Relaxed surfaces of Nb3I7 (Cmce)

Miller indices refer to the conventional cell with roughly a = 14.9 Å, b = 14.3 Å, c = 12.5 Å. A slab's termination, or an adsorbate's site, needn't be the most stable one. Unless it was free, the lattice is the bulk crystal's, which may come from another functional.

A (010) slab (56 I and 24 Nb atoms), relaxed in r2SCAN+rVV10:
80
Lattice="12.6525 0 0 0 15.1447 0 0 0 28.7373" pbc="T T F"
I 0.166 1.878 7.377
I 6.161 5.694 7.377
I 6.161 9.451 7.377
I 0.166 13.266 7.377
I 3.163 3.786 8.629
I 3.163 11.359 8.629
I 3.347 0 8.718
I 2.979 7.572 8.718
Nb 11.754 0 9.22
Nb 7.225 7.572 9.22
I 9.612 1.851 9.313
I 9.366 5.721 9.313
I 9.366 9.424 9.313
I 9.612 13.294 9.313
Nb 1.363 1.595 9.901
Nb 4.964 5.977 9.901
Nb 4.964 9.168 9.901
Nb 1.363 13.55 9.901
I 6.325 3.663 10.726
I 0.001 3.909 10.726
I 0.001 11.236 10.726
I 6.325 11.482 10.726
Nb 11.29 1.595 11.532
Nb 7.689 5.977 11.532
Nb 7.689 9.168 11.532
Nb 11.29 13.549 11.532
I 3.026 1.856 12.119
I 3.3 5.717 12.119
I 3.3 9.428 12.119
I 3.026 13.289 12.119
Nb 0.899 0 12.215
Nb 5.428 7.572 12.215
I 9.292 0 12.708
I 9.687 7.572 12.708
I 9.489 3.786 12.809
I 9.489 11.359 12.809
I 12.48 1.86 14.057
I 6.499 5.712 14.057
I 6.499 9.433 14.057
I 12.48 13.284 14.057
I 6.154 1.86 14.68
I 0.173 5.712 14.68
I 0.173 9.433 14.68
I 6.154 13.284 14.68
I 3.163 3.786 15.928
I 3.163 11.359 15.928
I 2.966 0 16.03
I 3.36 7.572 16.03
Nb 7.225 0 16.522
Nb 11.754 7.572 16.522
I 9.352 1.856 16.619
I 9.626 5.717 16.619
I 9.626 9.428 16.619
I 9.352 13.289 16.619
Nb 4.964 1.595 17.205
Nb 1.362 5.977 17.205
Nb 1.362 9.168 17.205
Nb 4.964 13.549 17.205
I -0.001 3.663 18.011
I 6.327 3.909 18.011
I 6.327 11.236 18.011
I -0.001 11.482 18.011
Nb 7.689 1.595 18.836
Nb 11.29 5.977 18.836
Nb 11.29 9.168 18.836
Nb 7.689 13.55 18.836
I 3.286 1.851 19.424
I 3.04 5.721 19.424
I 3.04 9.424 19.424
I 3.286 13.294 19.424
Nb 5.428 0 19.518
Nb 0.899 7.572 19.518
I 9.673 0 20.02
I 9.305 7.572 20.02
I 9.489 3.786 20.108
I 9.489 11.359 20.108
I 6.492 1.878 21.36
I 12.487 5.694 21.36
I 12.487 9.451 21.36
I 6.492 13.266 21.36

A (111) slab (56 I and 24 Nb atoms), relaxed in r2SCAN+rVV10:
80
Lattice="10.5011 0 0 0.4198 16.4372 0 0 0 30.2556" pbc="T T F"
I 10.53 11.892 7.385
I 3.299 2.974 7.794
I 3.737 6.812 8.108
I 3.681 11.029 8.231
I 9.188 15.265 8.308
I 6.958 2.465 8.885
I 7.441 6.261 8.961
I 2.455 14.476 9.02
Nb 5.177 4.614 9.059
I 7.786 10.278 9.347
Nb 9.09 12.769 9.662
Nb 1.367 12.025 9.833
I 0.508 1.428 9.89
I 0.979 5.159 10.106
I 0.966 9.255 10.093
I 6.463 13.62 10.29
Nb 2.922 3.201 10.614
Nb 10.712 14.894 10.636
I 4.263 0.774 10.9
Nb 3.57 5.992 10.85
I 5.01 8.365 11.278
Nb 5.688 3.155 11.362
Nb 9.504 10.656 11.516
Nb 6.34 5.94 11.575
I 3.25 11.927 11.892
I 8.286 3.976 12.076
I 8.736 16.292 12.089
I 8.78 7.693 12.25
Nb 8.388 13.506 12.321
Nb 0.627 12.786 12.496
I 1.908 15.291 12.809
I 1.806 2.832 13.157
I 7.26 11.068 13.154
Nb 4.036 4.522 13.275
I 2.313 6.714 13.266
I 0.534 10.295 13.842
I 5.912 14.527 13.962
I 5.588 2.317 14.052
I 5.996 6.216 14.344
I 9.708 13.668 14.774
I 10.034 5.195 15.481
I 3.246 12.647 15.912
I 3.234 0.109 16.203
I 3.33 4.335 16.294
I 8.708 8.568 16.413
I 6.928 12.148 16.99
Nb 5.205 14.341 16.981
I 1.982 7.794 17.101
I 7.436 16.031 17.099
I 7.334 3.572 17.446
Nb 8.614 6.077 17.759
Nb 0.854 5.357 17.935
I 0.461 11.17 18.005
I 0.506 2.57 18.166
I 0.956 14.887 18.18
I 5.992 6.936 18.363
Nb 10.239 8.207 18.74
Nb 2.902 12.923 18.681
Nb 3.554 15.708 18.894
I 4.232 10.497 18.977
I 4.559 1.651 19.356
Nb 5.672 12.871 19.405
Nb 9.031 3.968 19.619
Nb 6.32 15.662 19.641
I 2.779 5.243 19.965
I 8.263 13.704 20.15
I 8.276 9.607 20.162
I 8.314 0.998 20.365
Nb 7.875 6.838 20.423
Nb 10.653 6.093 20.593
I 1.456 8.584 20.908
I 6.786 4.386 21.236
Nb 4.065 14.249 21.197
I 1.801 12.602 21.295
I 2.284 16.398 21.371
I 10.555 3.598 21.948
I 5.561 7.834 22.024
I 5.505 12.051 22.148
I 5.943 15.889 22.462
I 9.213 6.971 22.871

A (021) slab (56 I and 24 Nb atoms), relaxed in r2SCAN+rVV10 with the first 42 atoms held:
80
Lattice="15.1447 0 0 7.5724 14.5951 0 0 0 30.4502" pbc="T T F"
Nb 5.975 8.429 11.971
Nb 9.17 8.429 11.971
Nb 7.572 10.727 12.511
I 13.288 5.644 12.925
I 17.002 5.644 12.925
I 1.862 1.907 13.018
I 13.283 1.907 13.018
I 5.715 5.877 13.059
I 9.429 5.877 13.059
I 11.489 9.199 13.358
I 18.801 9.199 13.358
I 5.711 1.897 13.697
I 9.434 1.897 13.697
I 9.429 12.521 13.656
I 20.86 12.521 13.656
I 13.288 12.754 13.79
I 17.002 12.754 13.79
Nb 7.572 7.672 14.204
Nb 5.975 9.97 14.744
Nb 9.17 9.97 14.744
Nb 7.572 0.052 14.765
I 15.145 3.653 16.269
I 3.786 3.873 16.274
I 11.359 3.873 16.274
I 5.711 7.677 16.336
I 9.434 7.677 16.336
I 3.656 0.088 16.511
I 11.489 0.088 16.511
Nb 5.975 1.674 16.479
Nb 9.17 1.674 16.479
I 7.572 3.988 16.462
Nb 13.547 13.097 16.543
Nb 16.742 13.097 16.543
I 15.145 10.783 16.56
I 13.283 7.095 16.686
I 17.006 7.095 16.686
I 11.359 10.898 16.748
I 18.931 10.898 16.748
I 7.572 11.118 16.753
Nb 7.572 0.125 18.257
Nb 13.547 4.802 18.278
Nb 16.742 4.802 18.278
I 13.27 5.504 7.394
I 17.031 5.522 7.384
I 13.235 1.737 7.524
I 1.868 1.764 7.492
Nb 15.157 3.675 8.435
I 7.571 7.304 9.954
I 11.358 7.458 9.967
I 18.924 7.498 9.965
I 15.143 7.6 10.13
I 11.233 3.614 10.225
I 3.903 3.711 10.204
Nb 13.558 5.29 10.176
Nb 16.754 5.304 10.169
Nb 1.621 2.099 10.253
Nb 13.654 2.215 10.252
I 22.613 14.401 10.298
I 5.696 10.718 10.373
I 9.463 10.721 10.394
I 11.259 14.578 10.354
Nb 15.163 3.767 11.977
Nb 15.14 7.12 18.801
I 5.721 2.025 19.24
I 9.424 2.024 19.239
I 1.856 2.223 19.343
I 13.285 2.226 19.34
I 13.269 12.879 19.327
I 17.024 12.882 19.325
I 3.881 5.578 19.666
I 11.212 5.608 19.705
I 13.206 8.865 20.003
I 16.99 8.88 19.979
Nb 15.138 4.002 20.505
Nb 13.625 6.276 20.969
Nb 16.738 6.338 21.092
I 16.981 4.02 22.639
I 13.199 4.059 22.633
I 18.772 7.342 22.935
I 14.996 7.433 23.085

A (101) slab (84 I and 36 Nb atoms), relaxed in r2SCAN+rVV10:
120
Lattice="14.5509 0 0 0 19.7344 0 0 0 34.1997" pbc="T T F"
I 12.777 18.855 7.456
I 13.33 7.703 8.642
I 1.553 17.536 8.76
I 2.142 6.11 9.653
I 0.137 11.14 9.691
I 12.667 15.893 9.706
I 0.156 1.293 9.775
Nb 13.848 18.392 10.157
Nb 0.877 8.516 10.313
I 3.397 9.546 10.92
I 11.357 19.396 10.94
I 13.254 4.804 11.038
I 11.291 9.718 11.1
I 1.532 14.667 11.141
I 3.489 19.58 11.222
Nb 13.106 7.588 11.501
Nb 1.628 17.46 11.583
I 2.196 3.285 12.236
Nb 0.889 6.089 12.213
I 12.552 13.078 12.224
Nb 13.854 15.946 12.225
Nb 0.954 0.397 12.289
Nb 13.793 10.268 12.253
I 5.209 12.979 12.328
Nb 1.573 8.772 12.989
Nb 13.192 18.622 12.955
I 3.392 6.651 13.338
I 11.328 16.515 13.315
I 13.299 1.68 13.428
I 1.419 11.539 13.415
I 6.049 1.892 13.481
I 11.231 6.826 13.474
I 8.604 11.686 13.544
I 3.443 16.673 13.601
Nb 13.746 7.8 14.286
Nb 0.937 17.678 14.329
I 9.311 0.313 14.533
I 7.348 5.231 14.615
I 5.244 9.989 14.585
I 7.231 15.161 14.586
I 0.024 5.161 14.709
I 12.561 10.287 14.774
I 0.087 15.034 14.762
I 2.151 0.473 14.888
Nb 6.389 12.517 15.035
Nb 7.958 2.605 15.48
I 10.595 3.662 15.733
I 1.37 8.663 15.799
I 13.269 18.556 15.782
I 8.665 8.801 15.926
I 3.903 13.479 15.869
I 5.942 18.607 15.882
I 3.892 3.878 15.992
I 10.591 13.733 15.965
Nb 5.443 1.579 16.186
Nb 8.759 11.601 16.366
I 12.406 7.225 17.03
I 9.359 17.168 17.043
Nb 8.111 0.218 17.069
Nb 6.44 4.383 17.13
Nb 6.476 10.078 17.103
Nb 8.075 14.258 17.097
I 5.192 7.168 17.157
I 2.145 17.111 17.17
Nb 5.792 12.735 17.834
Nb 9.108 3.022 18.013
I 10.659 0.723 18.207
I 3.96 10.603 18.234
I 8.609 5.729 18.317
I 10.648 10.857 18.331
I 5.886 15.535 18.274
I 1.282 5.78 18.418
I 13.181 15.673 18.401
I 3.956 0.94 18.466
Nb 6.593 1.997 18.72
Nb 8.162 11.819 19.165
I 12.4 4.129 19.311
I 14.464 9.302 19.437
I 1.99 14.049 19.426
I 14.527 19.175 19.491
I 7.32 9.175 19.614
I 9.307 14.347 19.614
I 7.203 19.105 19.584
I 5.24 4.289 19.667
Nb 13.614 6.658 19.871
Nb 0.805 16.536 19.914
I 11.108 7.663 20.599
I 8.502 2.71 20.719
I 5.947 12.65 20.656
I 3.32 17.51 20.726
I 1.251 2.922 20.772
I 13.132 12.797 20.784
I 3.223 7.821 20.885
I 11.159 17.685 20.862
Nb 1.359 5.714 21.245
Nb 12.978 15.564 21.21
Nb 13.596 4.204 21.911
I 9.342 11.356 21.871
Nb 0.758 14.068 21.947
I 12.355 1.317 21.964
Nb 0.697 8.39 21.975
I 1.999 11.258 21.975
Nb 13.662 18.247 21.986
Nb 12.923 6.876 22.617
Nb 1.445 16.748 22.699
I 11.062 4.756 22.978
I 13.019 9.669 23.059
I 3.26 14.618 23.099
I 1.297 19.532 23.161
I 3.194 4.94 23.259
I 11.154 14.79 23.279
Nb 13.674 15.82 23.887
Nb 0.703 5.944 24.043
I 14.395 3.309 24.424
I 1.884 8.443 24.494
I 14.414 13.196 24.508
I 12.409 18.226 24.547
I 12.998 6.8 25.44
I 1.221 16.633 25.558
I 1.774 5.481 26.744
